Relaxed structures: Im-3m Fe(110) on Immm CsS(011)

10 cells of Fe(110) on 2 of CsS(011), with [3-3-1] along [11-1]; the film is strained by +2.0% and +0.5% in the plane and −1.4% along its normal. The learned potential PET-MAD placed the film on the substrate, for up to three pairs of terminations. DFT then relaxed up to 6 Å on each side of the interface, with the rest of the substrate held and the rest of the film rigid, and the same atoms of each slab alone.

The interface (Cs16Fe60S16), relaxed in r2SCAN+rVV10:
92
Lattice="2.5659 5.7597 0 -7.6976 5.7597 0 0 0 46.08" pbc="T T F"
Cs -0.004 2.55 6.674
Cs -2.57 8.31 6.674
S -5.139 6.061 7.177
S -0.007 6.061 7.177
S -5.139 7.394 8.823
S -0.007 7.394 8.823
Cs -2.573 5.11 9.325
Cs -5.139 10.87 9.325
Cs -5.132 7.229 12.321
Cs 0 7.229 12.321
S -2.566 4.945 12.84
S -5.132 10.705 12.84
S 0 0.525 14.464
S -2.566 6.285 14.464
Cs -5.132 4.001 14.984
Cs 0 4.001 14.984
Cs 0 0.376 17.976
Cs -2.566 6.135 17.976
S -5.132 3.851 18.495
S 0 3.851 18.495
S -5.132 5.191 20.119
S 0 5.191 20.119
Cs -2.566 2.907 20.639
Cs -5.132 8.667 20.639
Cs 0.027 5.049 23.514
Cs -5.173 5.001 23.572
S -2.538 2.833 24.049
S -5.167 8.501 24.099
Cs -2.505 7.374 25.88
Cs -0.062 1.737 26.021
S -2.875 4.37 27.869
S -4.929 9.052 27.894
Fe -2.438 6.36 29.408
Fe -5.358 7.067 29.381
Fe -0.7 8.183 29.39
Fe -4.53 11.005 29.383
Fe -0.419 1.776 29.541
Fe 1.252 3.576 29.483
Fe -1.348 4.095 29.462
Fe -4.38 4.747 29.462
Fe 0.329 5.893 29.492
Fe -3.418 8.678 29.489
Fe -1.854 2.104 31.449
Fe -2.871 4.412 31.439
Fe -5.705 4.985 31.437
Fe 1.755 5.558 31.443
Fe -1.078 6.139 31.438
Fe -3.896 6.71 31.41
Fe -6.706 7.279 31.448
Fe -2.085 8.435 31.443
Fe -4.921 9.011 31.447
Fe -0.051 3.831 31.473
Fe -0.428 1.811 33.442
Fe 1.37 3.544 33.446
Fe -1.465 4.117 33.446
Fe -4.285 4.698 33.431
Fe 0.333 5.848 33.441
Fe -2.488 6.42 33.434
Fe -5.3 6.998 33.437
Fe -0.69 8.154 33.443
Fe -3.505 8.721 33.434
Fe -4.535 11.026 33.442
Fe -1.843 2.102 35.435
Fe -0.046 3.83 35.435
Fe -2.869 4.406 35.435
Fe -5.691 4.982 35.435
Fe 1.75 5.558 35.435
Fe -1.073 6.134 35.435
Fe -3.895 6.71 35.435
Fe -6.718 7.285 35.435
Fe -2.099 8.437 35.435
Fe -4.921 9.013 35.435
Fe -0.431 1.814 37.425
Fe 1.365 3.542 37.425
Fe -1.458 4.118 37.425
Fe -4.28 4.694 37.425
Fe 0.338 5.846 37.425
Fe -2.484 6.421 37.425
Fe -5.306 6.997 37.425
Fe -0.688 8.15 37.425
Fe -3.51 8.725 37.425
Fe -4.537 11.029 37.425
Fe -1.843 2.102 39.416
Fe -0.046 3.83 39.416
Fe -2.869 4.406 39.416
Fe -5.691 4.982 39.416
Fe 1.75 5.558 39.416
Fe -1.073 6.134 39.416
Fe -3.895 6.71 39.416
Fe -6.718 7.285 39.416
Fe -2.099 8.437 39.416
Fe -4.921 9.013 39.416

The strained slab of Im-3m Fe(110) alone (Fe60), relaxed in r2SCAN+rVV10:
60
Lattice="2.5659 5.7597 0 -7.6976 5.7597 0 0 0 23.04" pbc="T T F"
Fe -0.425 1.811 6.561
Fe 1.371 3.539 6.561
Fe -1.451 4.115 6.561
Fe -4.274 4.691 6.561
Fe 0.345 5.843 6.561
Fe -2.478 6.419 6.561
Fe -5.3 6.995 6.561
Fe -0.681 8.147 6.561
Fe -3.504 8.723 6.561
Fe -4.53 11.027 6.561
Fe -1.836 2.099 8.523
Fe -0.04 3.827 8.523
Fe -2.863 4.403 8.523
Fe -5.685 4.979 8.523
Fe 1.756 5.555 8.523
Fe -1.066 6.131 8.523
Fe -3.889 6.707 8.523
Fe -6.711 7.283 8.523
Fe -2.093 8.435 8.523
Fe -4.915 9.011 8.523
Fe -0.425 1.812 10.524
Fe 1.371 3.539 10.524
Fe -1.451 4.115 10.524
Fe -4.274 4.691 10.524
Fe 0.345 5.843 10.523
Fe -2.478 6.419 10.524
Fe -5.3 6.995 10.523
Fe -0.682 8.147 10.523
Fe -3.504 8.723 10.524
Fe -4.53 11.027 10.524
Fe -1.836 2.099 12.515
Fe -0.04 3.827 12.515
Fe -2.863 4.403 12.515
Fe -5.685 4.979 12.515
Fe 1.756 5.555 12.515
Fe -1.066 6.131 12.515
Fe -3.889 6.707 12.515
Fe -6.712 7.283 12.515
Fe -2.093 8.435 12.515
Fe -4.915 9.011 12.515
Fe -0.425 1.811 14.505
Fe 1.371 3.539 14.505
Fe -1.451 4.115 14.505
Fe -4.274 4.691 14.505
Fe 0.345 5.843 14.505
Fe -2.478 6.419 14.505
Fe -5.3 6.995 14.505
Fe -0.682 8.147 14.505
Fe -3.504 8.723 14.505
Fe -4.53 11.027 14.505
Fe -1.836 2.099 16.496
Fe -0.04 3.827 16.496
Fe -2.863 4.403 16.496
Fe -5.685 4.979 16.496
Fe 1.756 5.555 16.496
Fe -1.066 6.131 16.496
Fe -3.889 6.707 16.496
Fe -6.712 7.283 16.496
Fe -2.093 8.435 16.496
Fe -4.915 9.011 16.496
